Relaxed point defects in In2Ge2O7 (C2/m)

Each is one defect in a periodic cell, named by the atoms that it adds and removes. Nearby atoms may have rearranged, and its site needn't be the most stable one. Unless it was free, the lattice is the bulk crystal's, which may come from another functional.

One interstitial H atom (Ge12HIn12O42, charge +1), loosely relaxed in r2SCAN:
67
Lattice="2.1418 0 -9.6541 1.0709 -8.8242 -4.827 -10.0512 -4.4121 -0.0045" pbc="T T T"
O -5.535 -11.763 -13.534
O -2.218 -10.261 -13.449
O 0.4 -8.843 -13.282
Ge -2.447 -8.816 -12.462
Ge -5.746 -8.827 -11.572
O -3.947 -8.774 -11.576
Ge 0.835 -8.808 -11.589
O -1.267 -8.823 -11.108
O 2.012 -4.423 -11.061
O -5.945 -10.332 -10.65
O -6.011 -7.29 -10.723
O 0.771 -7.282 -10.708
O -2.636 -5.937 -10.703
In -1.192 -7.057 -9.655
In -4.571 -6.182 -9.689
In 2.074 -2.665 -9.727
In -1.268 -1.721 -9.668
In -4.5 -11.484 -9.631
In -7.898 -10.494 -9.639
O -6.581 -11.844 -8.67
O -3.052 -10.305 -8.644
O -3.145 -7.329 -8.611
O -6.597 -5.923 -8.626
O 0.225 -5.918 -8.599
O 0.167 -2.876 -8.637
O -0.797 -8.784 -8.401
O -7.775 -8.768 -8.309
O -4.51 -4.415 -8.259
Ge -0.066 -4.389 -7.751
O -5.195 -8.981 -7.709
Ge -3.443 -8.833 -7.735
Ge -6.566 -4.409 -7.747
O -1.856 -4.431 -7.742
Ge -6.729 -8.816 -6.88
O -8.361 -4.368 -6.949
Ge -3.362 -4.405 -6.859
Ge -0.068 -8.822 -6.8
O -2.781 -8.823 -6.111
O -6.004 -4.371 -6.068
O 0.523 -4.387 -6.086
O -7.051 -10.291 -5.953
H -8.021 -4.286 -6.035
O -6.924 -7.382 -5.874
O -0.379 -7.336 -5.892
O -3.626 -5.859 -5.884
O -3.57 -2.938 -5.903
O -0.252 -1.47 -5.802
In -5.694 -11.508 -4.884
In 1.003 -6.091 -4.868
In -8.946 -7.173 -4.819
In -2.308 -7.143 -4.84
In -5.595 -6.086 -4.823
In -2.213 -1.707 -4.826
O -4.282 -7.371 -3.788
O -7.587 -5.873 -3.841
O -0.975 -5.861 -3.795
O -0.905 -2.975 -3.761
O -8.424 -8.861 -3.601
O -5.123 -4.382 -3.57
Ge -7.883 -4.445 -2.836
Ge -1.233 -4.423 -2.803
O -9.449 -4.535 -2.081
Ge -4.53 -4.406 -1.911
O -2.753 -4.39 -1.948
O -6.884 -4.433 -1.372
O -1.509 -1.501 -1.118
O -4.823 -2.9 -1.02

One interstitial H atom (Ge12HIn12O42, charge -1), loosely relaxed in r2SCAN:
67
Lattice="2.1418 0 -9.6541 1.0709 -8.8242 -4.827 -10.0512 -4.4121 -0.0045" pbc="T T T"
O -5.404 -11.72 -13.423
O -2.028 -10.382 -13.382
O -0.037 -8.803 -12.942
O 2.501 -8.825 -12.814
O -4.036 -8.915 -12.515
Ge -2.222 -8.834 -12.521
Ge -5.584 -8.834 -11.71
Ge 1.23 -8.862 -11.498
O 1.704 -4.386 -10.901
O -1.859 -8.809 -10.797
O 0.668 -7.261 -10.796
O -5.931 -10.284 -10.726
O -5.819 -7.408 -10.685
O -2.545 -5.837 -10.616
In -4.639 -11.564 -9.656
In -7.862 -7.109 -9.669
In 2.106 -6.116 -9.684
In -1.191 -7.137 -9.637
In -4.509 -6.097 -9.637
In -1.161 -1.678 -9.545
O -6.605 -11.748 -8.583
O -3.306 -10.261 -8.571
O -6.453 -5.916 -8.649
O 0.207 -5.913 -8.579
O 0.208 -2.989 -8.613
O -3.191 -7.347 -8.534
O -7.433 -8.822 -8.39
O -0.715 -8.834 -8.378
O -4.265 -4.389 -8.313
Ge -6.861 -4.42 -7.771
Ge -0.087 -4.435 -7.655
Ge -3.511 -8.806 -7.581
O -1.759 -4.508 -7.192
O -5.062 -8.711 -6.775
Ge -3.443 -4.429 -6.759
Ge -6.838 -8.798 -6.733
Ge -0.095 -8.818 -6.723
O -2.47 -8.825 -6.137
O -6.182 -4.435 -6.135
O 0.813 -4.427 -6.141
O -0.523 -1.622 -6.02
O -7.153 -7.281 -5.859
O -7.054 -10.312 -5.846
O -0.369 -7.304 -5.841
O -3.74 -5.894 -5.827
O -3.742 -2.976 -5.791
H -8.742 -4.549 -5.582
In -5.612 -11.473 -4.797
In -5.709 -6.15 -4.815
In 1.052 -6.142 -4.784
In 0.955 -2.65 -4.829
In -2.359 -1.694 -4.806
In -2.308 -7.121 -4.735
O -4.259 -7.305 -3.77
O -0.919 -5.836 -3.818
O -7.682 -5.924 -3.688
O -0.932 -2.872 -3.747
O -8.793 -8.804 -3.474
O -5.425 -4.426 -3.515
Ge -7.877 -4.405 -2.795
Ge -1.177 -4.381 -2.847
O -2.917 -4.368 -2.638
O -9.447 -4.409 -2.003
Ge -4.54 -4.377 -1.965
O -6.884 -4.377 -1.314
O -4.691 -2.892 -1.017
O -1.408 -1.508 -1.001
